Relaxed structures from a DFT study of Al(N(CH3)2)Cl2 adsorbed on Al/Ni-terminated NiAl(110)

They can include metastable forms and reference structures, such as a clean host or a free molecule. Learned potentials proposed many of the starting structures, and made any amorphous part.

A slab (Al33C2Cl2H6NNi32), relaxed in rev-vdW-DF2 with the first 32 atoms held:
76
Lattice="9.9787 0 0 -3.3262 9.408 0 0 0 22.5" pbc="T T F"
Ni 0 0 6
Al 2.495 0 6
Ni 4.989 0 6
Al 7.484 0 6
Al -0.832 2.352 6
Ni 1.663 2.352 6
Al 4.158 2.352 6
Ni 6.652 2.352 6
Ni -1.663 4.704 6
Al 0.832 4.704 6
Ni 3.326 4.704 6
Al 5.821 4.704 6
Al -2.495 7.056 6
Ni 0 7.056 6
Al 2.495 7.056 6
Ni 4.989 7.056 6
Al 0.832 1.176 8.037
Ni 3.326 1.176 8.037
Al 5.821 1.176 8.037
Ni 8.316 1.176 8.037
Ni 0 3.528 8.037
Al 2.495 3.528 8.037
Ni 4.989 3.528 8.037
Al 7.484 3.528 8.037
Al -0.832 5.88 8.037
Ni 1.663 5.88 8.037
Al 4.158 5.88 8.037
Ni 6.653 5.88 8.037
Ni -1.663 8.232 8.037
Al 0.832 8.232 8.037
Ni 3.326 8.232 8.037
Al 5.821 8.232 8.037
Ni 9.973 0.001 10.023
Ni 1.68 2.341 10.042
Al -0.829 2.353 10.041
Al 4.165 2.362 10.05
Ni -1.66 4.698 10.012
Al 0.831 4.699 10.043
Ni 3.325 4.709 10.024
Al 5.824 4.713 10.041
Ni 4.984 7.062 10.022
Al 7.476 7.05 10.042
Al -0.837 9.396 10.049
Ni 4.99 0.024 10.098
Al 7.481 0.005 10.057
Ni 6.632 2.334 10.074
Ni 0.001 7.068 10.066
Al 2.489 7.06 10.051
Ni 4.992 3.568 11.947
Ni 3.31 1.189 11.972
Ni 8.334 1.189 11.961
Ni 0.007 3.523 11.964
Ni 1.654 5.861 11.958
Ni 6.641 5.888 11.97
Ni -1.702 8.205 11.953
Ni 3.312 8.243 11.956
Al 7.5 3.546 12.122
Al -0.849 5.854 12.141
Al 0.836 1.174 12.16
Al 2.497 3.524 12.168
Al 4.145 5.898 12.154
Al 0.818 8.21 12.241
Al 5.802 8.238 12.161
Al 5.855 1.207 12.443
Al 3.684 0.962 14.285
N 5.605 1.309 14.464
H 5.208 3.409 14.538
Cl 0.318 8.153 14.751
H 3.038 8.746 14.772
H 6.888 2.951 14.941
C 5.829 2.654 15.048
C 6.443 0.341 15.214
H 7.5 0.655 15.168
Cl 2.535 1.983 15.775
H 5.57 2.653 16.119
H 6.13 0.292 16.27

A slab (Al33C2Cl2H6NNi32), relaxed in rev-vdW-DF2 with the first 32 atoms held:
76
Lattice="9.9787 0 0 -3.3262 9.408 0 0 0 22.5" pbc="T T F"
Ni 0 0 6
Al 2.495 0 6
Ni 4.989 0 6
Al 7.484 0 6
Al -0.832 2.352 6
Ni 1.663 2.352 6
Al 4.158 2.352 6
Ni 6.652 2.352 6
Ni -1.663 4.704 6
Al 0.832 4.704 6
Ni 3.326 4.704 6
Al 5.821 4.704 6
Al -2.495 7.056 6
Ni 0 7.056 6
Al 2.495 7.056 6
Ni 4.989 7.056 6
Al 0.832 1.176 8.037
Ni 3.326 1.176 8.037
Al 5.821 1.176 8.037
Ni 8.316 1.176 8.037
Ni 0 3.528 8.037
Al 2.495 3.528 8.037
Ni 4.989 3.528 8.037
Al 7.484 3.528 8.037
Al -0.832 5.88 8.037
Ni 1.663 5.88 8.037
Al 4.158 5.88 8.037
Ni 6.653 5.88 8.037
Ni -1.663 8.232 8.037
Al 0.832 8.232 8.037
Ni 3.326 8.232 8.037
Al 5.821 8.232 8.037
Al 2.492 0.001 10.046
Al -0.821 2.37 10.031
Ni 1.666 2.356 10.03
Ni -1.658 4.711 10.028
Ni 3.329 4.699 10.023
Al 5.823 4.7 10.044
Al 2.488 7.046 10.038
Ni -0.006 7.059 10.023
Ni 5 0.017 10.062
Al 4.16 2.349 10.056
Ni 6.647 2.32 10.066
Al 0.836 4.709 10.052
Al -2.497 7.059 10.054
Ni 4.997 7.065 10.057
Al 4.15 9.399 10.051
Ni 6.631 9.406 10.058
Ni 8.327 1.185 11.946
Ni 3.312 8.207 11.935
Ni 3.327 1.178 11.969
Ni 0.017 3.549 11.968
Ni 4.995 3.517 11.96
Ni 1.663 5.881 11.974
Ni 6.65 5.882 11.965
Ni -1.673 8.235 11.964
Al 0.835 1.18 12.139
Al 7.489 3.531 12.111
Al 4.154 5.863 12.146
Al 0.815 8.225 12.127
Al 2.504 3.528 12.168
Al -0.835 5.888 12.171
Al 5.817 8.236 12.325
Al 5.808 1.165 12.486
Al 8.083 1.039 14.269
N 6.139 1.074 14.507
H 2.598 8.364 14.673
H 6.043 3.194 14.781
Cl 5.549 8.389 14.837
H 1.139 9.305 15.108
H 4.536 2.319 15.154
C 5.636 2.274 15.224
C 2.243 9.281 15.165
Cl 9.002 2.39 15.661
H 2.536 9.248 16.228
H 5.932 2.239 16.285

A slab (Al33C2Cl2H6NNi32), relaxed in rev-vdW-DF2 with the first 32 atoms held:
76
Lattice="9.9787 0 0 -3.3262 9.408 0 0 0 22.5" pbc="T T F"
Ni 0 0 6
Al 2.495 0 6
Ni 4.989 0 6
Al 7.484 0 6
Al -0.832 2.352 6
Ni 1.663 2.352 6
Al 4.158 2.352 6
Ni 6.652 2.352 6
Ni -1.663 4.704 6
Al 0.832 4.704 6
Ni 3.326 4.704 6
Al 5.821 4.704 6
Al -2.495 7.056 6
Ni 0 7.056 6
Al 2.495 7.056 6
Ni 4.989 7.056 6
Al 0.832 1.176 8.037
Ni 3.326 1.176 8.037
Al 5.821 1.176 8.037
Ni 8.316 1.176 8.037
Ni 0 3.528 8.037
Al 2.495 3.528 8.037
Ni 4.989 3.528 8.037
Al 7.484 3.528 8.037
Al -0.832 5.88 8.037
Ni 1.663 5.88 8.037
Al 4.158 5.88 8.037
Ni 6.653 5.88 8.037
Ni -1.663 8.232 8.037
Al 0.832 8.232 8.037
Ni 3.326 8.232 8.037
Al 5.821 8.232 8.037
Ni 4.992 0.005 10.031
Al 9.14 2.342 10.038
Ni 6.646 2.354 10.024
Al 5.816 4.704 10.045
Al 2.507 7.072 10.03
Ni 4.993 7.063 10.028
Ni -3.322 9.404 10.023
Al -0.83 9.406 10.046
Al 7.487 0.006 10.052
Ni 1.675 2.369 10.062
Al 4.154 2.353 10.056
Ni -1.658 4.714 10.056
Al 0.825 4.695 10.052
Ni 3.297 4.688 10.066
Ni 0.005 7.036 10.057
Al -2.491 7.055 10.054
Ni -0.019 3.506 11.935
Ni 1.668 5.895 11.947
Ni 3.328 1.179 11.969
Ni 8.316 1.177 11.975
Ni 4.976 3.529 11.961
Ni 6.655 5.878 11.966
Ni -1.657 8.224 11.964
Ni 3.34 8.255 11.968
Al 0.83 1.158 12.127
Al 7.469 3.519 12.146
Al 4.158 5.885 12.112
Al 0.833 8.237 12.138
Al 5.817 1.185 12.168
Al 5.829 8.232 12.17
Al -0.827 5.878 12.322
Al 2.488 3.511 12.489
Al 1.618 5.617 14.271
N 2.291 3.794 14.508
H 0.359 2.901 14.676
H 4.327 4.393 14.779
Cl -0.586 5.692 14.84
H 1.723 1.827 15.11
H 3.988 2.686 15.162
C 1.342 2.863 15.166
C 3.589 3.712 15.227
Cl 2.6 6.925 15.661
H 1.215 3.13 16.229
H 3.461 3.988 16.286

A slab (Al33C2Cl2H6NNi32), relaxed in rev-vdW-DF2 with the first 32 atoms held:
76
Lattice="9.9787 0 0 -3.3262 9.408 0 0 0 22.5" pbc="T T F"
Ni 0 0 6
Al 2.495 0 6
Ni 4.989 0 6
Al 7.484 0 6
Al -0.832 2.352 6
Ni 1.663 2.352 6
Al 4.158 2.352 6
Ni 6.652 2.352 6
Ni -1.663 4.704 6
Al 0.832 4.704 6
Ni 3.326 4.704 6
Al 5.821 4.704 6
Al -2.495 7.056 6
Ni 0 7.056 6
Al 2.495 7.056 6
Ni 4.989 7.056 6
Al 0.832 1.176 8.037
Ni 3.326 1.176 8.037
Al 5.821 1.176 8.037
Ni 8.316 1.176 8.037
Ni 0 3.528 8.037
Al 2.495 3.528 8.037
Ni 4.989 3.528 8.037
Al 7.484 3.528 8.037
Al -0.832 5.88 8.037
Ni 1.663 5.88 8.037
Al 4.158 5.88 8.037
Ni 6.653 5.88 8.037
Ni -1.663 8.232 8.037
Al 0.832 8.232 8.037
Ni 3.326 8.232 8.037
Al 5.821 8.232 8.037
Al 2.49 0 10.045
Al -0.818 2.368 10.03
Ni 1.668 2.359 10.028
Ni -1.661 4.708 10.03
Ni 3.331 4.699 10.023
Al 5.823 4.702 10.046
Al 2.488 7.046 10.038
Ni -0.006 7.057 10.024
Ni 4.995 0.01 10.056
Ni 6.657 2.332 10.056
Al 4.162 2.351 10.055
Al 0.835 4.71 10.052
Ni 5.002 7.072 10.061
Al 7.481 7.057 10.056
Al 4.152 9.398 10.051
Ni 6.624 9.392 10.065
Ni 8.32 1.191 11.946
Ni 3.308 8.21 11.935
Ni 3.329 1.175 11.966
Ni 4.996 3.519 11.964
Ni 0.014 3.55 11.969
Ni 1.664 5.881 11.974
Ni 6.654 5.882 11.969
Ni -1.676 8.232 11.96
Al 0.832 1.181 12.111
Al 7.486 3.533 12.139
Al 4.157 5.862 12.127
Al 0.817 8.223 12.146
Al 2.503 3.528 12.17
Al -0.835 5.889 12.168
Al 5.826 1.173 12.323
Al 5.816 8.216 12.487
Al 8.27 0.911 14.269
N 5.622 8.499 14.508
H 3.696 7.592 14.674
Cl 6.066 0.975 14.84
H -2.327 9.117 14.784
H 5.068 6.529 15.109
H 7.332 7.402 15.151
C 4.679 7.562 15.166
C 6.921 8.423 15.225
Cl -0.736 2.23 15.656
H 4.55 7.828 16.229
H 6.79 8.686 16.287

A slab (Al33C2Cl2H6NNi32), relaxed in rev-vdW-DF2 with the first 32 atoms held:
76
Lattice="9.9787 0 0 -3.3262 9.408 0 0 0 22.5" pbc="T T F"
Ni 0 0 6
Al 2.495 0 6
Ni 4.989 0 6
Al 7.484 0 6
Al -0.832 2.352 6
Ni 1.663 2.352 6
Al 4.158 2.352 6
Ni 6.652 2.352 6
Ni -1.663 4.704 6
Al 0.832 4.704 6
Ni 3.326 4.704 6
Al 5.821 4.704 6
Al -2.495 7.056 6
Ni 0 7.056 6
Al 2.495 7.056 6
Ni 4.989 7.056 6
Al 0.832 1.176 8.037
Ni 3.326 1.176 8.037
Al 5.821 1.176 8.037
Ni 8.316 1.176 8.037
Ni 0 3.528 8.037
Al 2.495 3.528 8.037
Ni 4.989 3.528 8.037
Al 7.484 3.528 8.037
Al -0.832 5.88 8.037
Ni 1.663 5.88 8.037
Al 4.158 5.88 8.037
Ni 6.653 5.88 8.037
Ni -1.663 8.232 8.037
Al 0.832 8.232 8.037
Ni 3.326 8.232 8.037
Al 5.821 8.232 8.037
Ni 4.984 0.002 10.023
Al 4.156 2.353 10.046
Al 0.843 4.722 10.03
Ni 3.33 4.708 10.031
Al -2.493 7.052 10.044
Ni 0.006 7.062 10.028
Ni 4.993 7.05 10.023
Al 4.152 9.398 10.038
Ni 0.008 0.008 10.056
Al 2.493 0.003 10.055
Ni 1.643 2.35 10.057
Al 9.14 2.343 10.052
Ni 6.664 2.369 10.062
Al 5.823 4.701 10.056
Ni 8.311 4.671 10.066
Al 2.499 7.061 10.052
Ni 8.301 1.15 11.935
Ni 0.013 3.538 11.946
Ni 3.318 1.179 11.964
Ni 4.992 3.53 11.97
Ni 1.681 5.901 11.968
Ni 6.658 5.867 11.96
Ni -1.665 8.233 11.965
Ni 3.327 8.233 11.975
Al 5.805 1.169 12.128
Al 2.499 3.531 12.139
Al -0.826 5.882 12.111
Al 5.818 8.214 12.146
Al 4.168 5.879 12.168
Al 0.829 8.24 12.17
Al 0.828 1.179 12.324
Al 7.472 3.516 12.489
Al -0.231 3.393 14.27
N 7.804 3.427 14.509
H 7.594 1.309 14.678
Cl 0.566 1.336 14.834
H 7.705 5.547 14.775
H 6.134 2.247 15.114
C 7.237 2.226 15.169
C 7.304 4.628 15.227
H 6.204 4.669 15.166
Cl 0.685 4.744 15.664
H 7.533 2.195 16.232
H 7.611 4.599 16.285
